Relaxed structures from a DFT study of interstitial H near the interface of orthorhombic Hf0.5Zr0.5O2(100) on amorphous SiO2

They can include metastable forms and reference structures, such as a clean host or a free molecule. Learned potentials proposed many of the starting structures, and made any amorphous part.

A periodic cell (HHf25O174Si37Zr25, net moment 1 μB), relaxed in HSE06:
262
Lattice="11.3069 0 0 0.0483 11.343 0 0 0 25.8547" pbc="T T T"
O 9.692 7.978 0.014
O 11.201 10.249 0.051
O 6.749 1.064 0.174
O 2.884 5.997 0.15
O 4.957 7.65 0.24
O 9.318 1.891 0.293
O 0.354 6.782 0.311
O 7.271 8.849 0.259
O 4.907 4.138 0.398
O 2.45 10.92 0.371
Zr 2.41 1.827 0.96
Zr 9.119 4.123 0.956
Hf 1.101 4.977 0.963
Hf 3.559 9.297 1.063
Zr 11.294 8.588 1.202
Zr 4.647 5.838 1.296
Zr 6.835 10.691 1.285
Hf 10.463 0.598 1.439
Hf 5.912 2.783 1.359
Hf 8.227 7.395 1.4
O 4.243 1.616 1.781
O 10.912 3.715 1.848
O 8.791 10.747 1.751
O 6.589 6.206 1.869
O 1.859 8.458 1.884
O 7.685 3.326 2.429
O 2.013 3.401 2.441
O 5.319 10.087 2.405
O 0.929 1.087 2.456
O 3.188 5.584 2.64
O 8.884 5.611 2.587
O 9.903 7.928 2.559
O 6.474 1.022 2.743
O 4.151 7.917 2.663
O 11.027 10.227 2.692
O 0.7 6.155 2.928
O 5.288 4.056 2.989
O 7.487 8.694 2.957
O 3.014 10.745 3.018
O 9.793 1.63 3.102
Zr 4.591 0.509 3.612
Zr 0.253 2.848 3.617
Zr 7.055 5.119 3.649
Zr 2.418 7.326 3.615
Zr 9.265 9.694 3.723
Hf 7.95 1.813 4.018
Hf 3.424 4.08 4.007
Hf 10.301 6.301 4.015
Hf 5.651 8.591 3.962
Hf 1.258 10.88 3.981
O 3.509 1.995 4.447
O 10.348 4.249 4.519
O 5.837 6.539 4.468
O 1.261 8.798 4.501
O 8.112 11.106 4.528
O 0.514 1.281 5.021
O 7.301 3.562 5.05
O 5.07 10.345 5.022
O 2.755 5.816 5.104
O 9.575 8.097 5.051
O 1.682 3.552 5.221
O 8.476 5.828 5.218
O 6.207 1.294 5.331
O 3.957 8.076 5.266
O 10.723 10.377 5.274
O 9.181 2.032 5.747
O 4.693 4.269 5.694
O 0.19 6.542 5.705
O 6.978 8.83 5.66
O 2.485 11.094 5.701
Zr 2.312 1.802 6.273
Zr 9.108 4.084 6.294
Zr 4.575 6.34 6.277
Zr 0.077 8.633 6.268
Zr 6.859 10.892 6.283
Hf 10.37 0.637 6.608
Hf 5.859 2.882 6.65
Hf 1.357 5.138 6.644
Hf 8.124 7.434 6.586
Hf 3.651 9.679 6.605
O 4.143 1.749 7.144
O 6.425 6.263 7.105
O 1.919 8.569 7.126
O 10.935 4 7.168
O 8.681 10.849 7.176
O 0.831 1.143 7.582
O 9.894 7.97 7.637
O 5.41 10.234 7.639
O 7.627 3.443 7.707
O 3.133 5.676 7.669
O 8.767 5.703 7.837
O 11.046 10.233 7.836
O 1.973 3.416 7.913
O 4.263 7.991 7.872
O 6.516 1.174 7.975
O 0.749 6.293 8.327
O 7.527 8.592 8.319
O 9.773 1.766 8.416
O 5.244 3.998 8.385
O 3.068 10.821 8.351
Zr 4.727 0.645 8.945
Zr 0.179 2.889 8.95
Zr 6.937 5.224 8.899
Zr 2.487 7.442 8.865
Zr 9.233 9.753 8.88
Hf 10.204 6.421 9.176
Hf 1.234 10.86 9.153
Hf 7.929 1.93 9.343
Hf 3.417 4.034 9.316
Hf 5.713 8.716 9.269
O 5.713 6.631 9.675
O 1.241 8.808 9.675
O 3.535 1.995 9.841
O 10.315 4.369 9.828
O 8.297 11.279 9.973
O 0.659 1.244 10.09
O 2.729 5.845 10.237
O 9.602 8.17 10.227
O 5.166 10.467 10.244
O 7.295 3.707 10.387
O 8.413 5.978 10.399
O 10.731 10.4 10.374
O 3.892 8.205 10.544
O 6.197 1.45 10.638
O 1.612 3.569 10.618
O 7.021 8.973 10.946
O 4.66 4.338 11.018
O 11.327 6.58 10.996
O 9.166 2.224 11.128
O 2.394 10.9 11.148
Zr 4.459 6.397 11.421
Zr 0.113 8.677 11.438
Zr 2.219 1.608 11.53
Zr 9.019 4.276 11.493
Hf 9.99 0.437 11.673
Zr 6.732 10.973 11.672
Hf 1.229 5.275 11.832
Hf 8.223 7.56 11.825
Hf 5.815 3.04 12.078
O 6.379 6.396 12.141
Hf 3.384 9.449 12.245
O 1.808 8.272 12.296
O 10.864 4.002 12.505
O 0.27 1.492 12.617
O 8.433 11.184 12.596
O 3.002 5.829 12.817
O 9.873 8.19 12.875
O 10.938 10.338 12.949
O 8.756 5.8 12.99
O 5.982 1.271 13.143
O 5.135 10.391 13.128
O 7.403 3.812 13.213
O 4.611 7.754 13.16
O 1.888 3.28 13.312
O 3.268 0.834 13.401
Si 0.271 2.883 13.411
O 7.278 8.297 13.524
O 4.508 3.417 13.614
Si 6.098 7.249 13.556
O 0.794 5.873 13.753
H 2.7 0.152 13.874
Si 4.83 0.46 13.915
Si 10.302 9.283 14.016
Si 7.775 5.147 14.134
O 2.644 9.912 14.159
Si 2.267 6.147 14.3
Si 3.15 3.531 14.425
O 6.456 6.03 14.598
O 0.271 8.726 14.82
O 11.011 2.694 14.864
O 9.174 9.6 15.13
O 2.873 4.926 15.18
O 2.527 7.481 15.154
Si 1.836 8.947 15.165
O 4.823 0.674 15.53
O 8.646 4.996 15.489
O 2.889 2.387 15.551
O 0.342 0.309 15.975
Si 11.044 1.785 16.194
Si 4.128 1.865 16.44
O 9.495 7.355 16.453
O 9.498 1.595 16.611
O 5.076 3.18 16.595
Si 9.197 8.943 16.627
Si 9.378 5.768 16.723
O 1.763 9.57 16.679
O 10.775 5.011 17.041
Si 0.526 10.507 17.143
O 0.537 2.648 17.299
O 7.503 3.083 17.382
O 7.782 9.149 17.44
O 10.437 9.689 17.38
Si 6.05 3.598 17.813
O 3.683 1.422 17.934
Si 8.711 2.173 17.892
Si 11.084 3.825 18.113
O 8.623 5.577 18.123
O 6.093 5.173 18.201
O 0.779 0.002 18.496
O 8.118 0.932 18.715
O 9.754 3.099 18.723
Si 7.088 8.917 18.915
Si 7.346 5.82 19.043
O 5.572 2.759 19.104
O 5.476 9.055 19.204
O 0.677 4.347 19.318
O 7.336 7.39 19.33
Si 4.267 1.858 19.399
O 1.301 6.898 19.688
O 7.804 9.956 19.921
Si 8.467 0.052 20.017
O 0.597 9.372 20.038
Si 0.331 10.944 19.982
O 4.722 0.537 20.176
O 10.085 11.217 20.156
O 3.307 2.66 20.439
Si 1.172 5.436 20.37
O 3.104 8.708 20.437
O 7.477 5.064 20.456
Si 1.564 8.23 20.572
Si 4.707 8.785 20.629
O 2.633 5.092 20.927
O 1.027 0.421 21.138
O 7.988 0.875 21.293
O 5.081 4.376 21.257
O 5.222 7.439 21.37
Si 3.57 3.916 21.464
Si 6.591 4.615 21.727
O 0.19 5.527 21.658
O 5.076 9.928 21.719
Si 4.699 0.152 21.752
O 1.047 7.952 22.084
O 7.219 3.246 22.28
O 3.274 0.405 22.405
Si 7.246 1.652 22.457
Si 1.701 0.639 22.575
O 5.76 1.039 22.584
Si 0.455 6.627 22.827
O 6.524 5.769 22.863
Si 5.488 7.017 22.913
O 3.351 3.679 23.054
O 1.395 2.117 23.159
O 4.109 6.676 23.663
O 10.408 6.76 23.689
O 1.223 10.911 23.68
O 8.106 1.397 23.805
O 1.63 6.232 23.843
O 6.187 8.218 23.765
Si 2.493 2.843 24.149
Si 2.841 6.944 24.666
O 3.299 1.733 24.979
O 2.684 8.47 25.166
Si 7.94 1.904 25.303
Si 10.2 6.439 25.281
Si 5.889 8.678 25.266
Si 1.14 11.088 25.268
O 1.858 3.57 25.506
O 10.689 4.799 25.542
O 5.219 10.102 25.646
O 7.45 3.403 25.654
O 0.588 1.209 25.789
O 8.651 5.894 25.829

A periodic cell (HHf25O174Si37Zr25, charge -1), relaxed in HSE06:
262
Lattice="11.3069 0 0 0.0483 11.343 0 0 0 25.8547" pbc="T T T"
O 9.693 7.979 0.037
O 11.21 10.243 0.061
O 6.751 1.05 0.164
O 2.893 5.996 0.175
O 9.318 1.86 0.257
O 0.353 6.78 0.335
O 4.96 7.637 0.251
O 7.272 8.842 0.268
O 4.919 4.137 0.4
O 2.458 10.921 0.392
Zr 2.412 1.827 0.974
Zr 9.116 4.114 0.953
Hf 1.101 4.97 0.973
Hf 3.564 9.3 1.097
Zr 11.295 8.588 1.227
Zr 4.653 5.828 1.321
Zr 6.838 10.687 1.298
Hf 10.459 0.596 1.447
Hf 5.916 2.774 1.359
Hf 8.228 7.391 1.42
O 4.243 1.615 1.792
O 10.91 3.696 1.839
O 8.792 10.741 1.755
O 6.595 6.201 1.878
O 1.86 8.455 1.899
O 7.685 3.32 2.421
O 2.011 3.4 2.44
O 5.32 10.083 2.42
O 0.929 1.084 2.467
O 8.888 5.603 2.588
O 9.904 7.924 2.579
O 6.473 1.019 2.742
O 3.193 5.579 2.661
O 4.15 7.912 2.677
O 11.023 10.228 2.702
O 0.7 6.141 2.937
O 5.288 4.05 2.989
O 7.485 8.688 2.966
O 3.015 10.739 3.033
O 9.785 1.626 3.099
Zr 4.596 0.506 3.633
Zr 0.249 2.844 3.627
Zr 2.418 7.322 3.636
Zr 7.058 5.112 3.662
Zr 9.265 9.688 3.748
Hf 7.946 1.805 4.03
Hf 3.426 4.074 4.025
Hf 10.302 6.293 4.031
Hf 5.65 8.587 3.984
Hf 1.256 10.876 3.999
O 3.508 1.988 4.465
O 10.338 4.238 4.517
O 5.832 6.53 4.471
O 1.256 8.793 4.508
O 8.098 11.099 4.531
O 0.506 1.28 5.033
O 5.06 10.341 5.037
O 7.294 3.552 5.05
O 2.755 5.811 5.119
O 9.568 8.089 5.067
O 1.676 3.549 5.215
O 8.473 5.817 5.222
O 6.188 1.286 5.333
O 3.951 8.074 5.274
O 10.721 10.37 5.28
O 9.172 2.019 5.745
O 4.685 4.259 5.704
O 0.192 6.534 5.709
O 6.967 8.82 5.669
O 2.473 11.089 5.718
Zr 2.295 1.803 6.295
Zr 9.098 4.075 6.31
Zr 4.564 6.342 6.297
Zr 0.076 8.628 6.293
Zr 6.84 10.885 6.307
Hf 10.357 0.626 6.631
Hf 8.119 7.422 6.606
Hf 3.635 9.677 6.636
Hf 5.841 2.87 6.671
Hf 1.36 5.132 6.661
O 6.416 6.241 7.105
O 1.917 8.553 7.136
O 4.12 1.741 7.189
O 10.936 3.991 7.157
O 8.671 10.825 7.172
O 0.82 1.14 7.606
O 9.894 7.952 7.645
O 7.609 3.434 7.705
O 3.136 5.665 7.683
O 5.393 10.232 7.658
O 8.762 5.692 7.84
O 11.037 10.222 7.84
O 1.987 3.394 7.897
O 4.257 7.978 7.874
O 6.497 1.156 7.97
O 0.751 6.266 8.333
O 7.511 8.566 8.317
O 9.752 1.755 8.389
O 5.226 3.963 8.408
O 3.053 10.823 8.38
Zr 0.175 2.878 8.941
Zr 6.92 5.226 8.914
Zr 2.496 7.416 8.906
Zr 9.226 9.72 8.886
Zr 4.712 0.659 8.992
Hf 10.217 6.396 9.203
Hf 1.222 10.836 9.208
Hf 7.919 1.923 9.34
Hf 5.689 8.704 9.295
Hf 3.407 4.031 9.363
O 5.687 6.612 9.681
O 1.215 8.761 9.664
O 10.26 4.34 9.796
O 8.296 11.271 9.95
O 3.495 1.982 10.007
O 0.586 1.228 10.129
O 9.6 8.135 10.231
O 5.144 10.468 10.243
O 2.736 5.816 10.255
O 7.278 3.711 10.388
O 8.387 5.981 10.392
O 10.703 10.345 10.363
O 1.526 3.556 10.517
O 6.175 1.45 10.603
O 3.881 8.211 10.556
O 7.009 8.957 10.926
O 11.328 6.5 11.029
O 9.13 2.203 11.089
O 4.646 4.31 11.052
O 2.228 10.878 11.143
Zr 9.005 4.291 11.467
Zr 4.427 6.42 11.465
Zr 0.129 8.625 11.454
Hf 9.952 0.388 11.638
Zr 2.09 1.668 11.605
Zr 6.716 10.965 11.667
Hf 8.223 7.57 11.834
Hf 1.214 5.142 11.948
Hf 5.898 3.058 12.114
O 6.369 6.397 12.153
O 1.809 8.299 12.321
Hf 3.317 9.574 12.329
O 10.786 3.974 12.539
O 0.203 1.468 12.608
O 8.435 11.064 12.564
O 2.959 5.897 12.825
O 3.478 0.97 12.947
O 9.888 8.175 12.892
O 10.948 10.325 12.93
O 2.116 3.334 12.993
O 8.77 5.83 12.973
O 6.1 1.262 13.107
O 5.174 10.395 13.088
O 7.451 3.845 13.209
O 4.612 7.755 13.2
Si 10.82 2.648 13.475
O 7.287 8.304 13.521
O 4.646 3.44 13.618
Si 6.1 7.26 13.568
H 9.42 2.208 13.668
Si 4.801 0.52 13.768
O 0.77 5.849 13.812
Si 10.329 9.286 14.012
Si 7.814 5.183 14.132
Si 3.164 3.511 14.249
O 2.713 9.872 14.222
Si 2.252 6.126 14.338
O 6.503 6.053 14.619
O 0.295 8.759 14.839
O 0.169 2.761 14.92
O 2.91 4.87 15.108
O 9.197 9.602 15.127
O 2.499 7.437 15.229
Si 1.868 8.933 15.206
O 4.795 0.689 15.395
O 2.908 2.373 15.396
O 8.714 5.002 15.468
O 0.426 0.325 16.039
Si 11.254 1.85 16.222
Si 4.122 1.872 16.315
O 9.653 1.76 16.516
O 5.11 3.155 16.535
O 9.542 7.358 16.463
Si 9.223 8.946 16.619
Si 9.429 5.768 16.717
O 1.772 9.535 16.735
O 10.818 5.005 17.06
Si 0.551 10.5 17.175
O 7.542 3.046 17.348
O 0.661 2.663 17.42
O 7.795 9.138 17.415
O 10.441 9.707 17.393
O 3.669 1.445 17.831
Si 8.803 2.186 17.815
Si 6.077 3.552 17.758
O 8.643 5.573 18.102
Si 11.13 3.836 18.152
O 6.122 5.126 18.17
O 0.824 11.326 18.546
O 8.276 0.878 18.591
O 9.785 3.106 18.726
Si 7.092 8.916 18.883
O 5.587 2.708 19.048
Si 7.355 5.808 19.006
O 5.48 9.056 19.184
Si 4.24 1.854 19.307
O 7.323 7.382 19.29
O 0.673 4.38 19.379
O 1.342 6.915 19.73
O 7.797 9.977 19.879
Si 8.487 0.064 19.963
Si 0.323 10.932 20.026
O 4.634 0.519 20.104
O 0.582 9.36 20.096
O 10.081 11.192 20.247
O 3.314 2.682 20.37
O 7.49 5.084 20.438
Si 1.196 5.459 20.415
O 3.116 8.759 20.451
Si 1.59 8.248 20.611
Si 4.724 8.814 20.619
O 2.654 5.097 20.967
O 1.028 0.423 21.165
O 7.945 0.954 21.176
O 5.105 4.355 21.23
Si 3.592 3.895 21.441
O 5.214 7.467 21.374
Si 4.687 0.182 21.69
Si 6.606 4.636 21.708
O 0.207 5.555 21.695
O 5.122 9.969 21.686
O 1.104 7.962 22.133
O 7.259 3.287 22.283
O 3.283 0.403 22.401
Si 7.243 1.688 22.398
O 5.74 1.112 22.483
Si 1.713 0.637 22.594
O 6.518 5.789 22.843
Si 0.478 6.647 22.866
Si 5.48 7.033 22.914
O 3.386 3.635 23.033
O 1.406 2.114 23.177
O 4.109 6.678 23.671
O 10.423 6.789 23.713
O 1.245 10.905 23.7
O 8.068 1.379 23.762
O 6.177 8.229 23.773
O 1.639 6.224 23.884
Si 2.518 2.837 24.154
Si 2.854 6.946 24.695
O 3.315 1.728 24.992
O 2.693 8.471 25.187
Si 7.936 1.885 25.272
Si 10.204 6.443 25.3
Si 5.886 8.672 25.282
Si 1.15 11.084 25.288
O 1.877 3.573 25.503
O 10.693 4.801 25.543
O 7.458 3.388 25.636
O 5.216 10.095 25.666
O 0.596 1.207 25.799
O 8.654 5.893 25.835
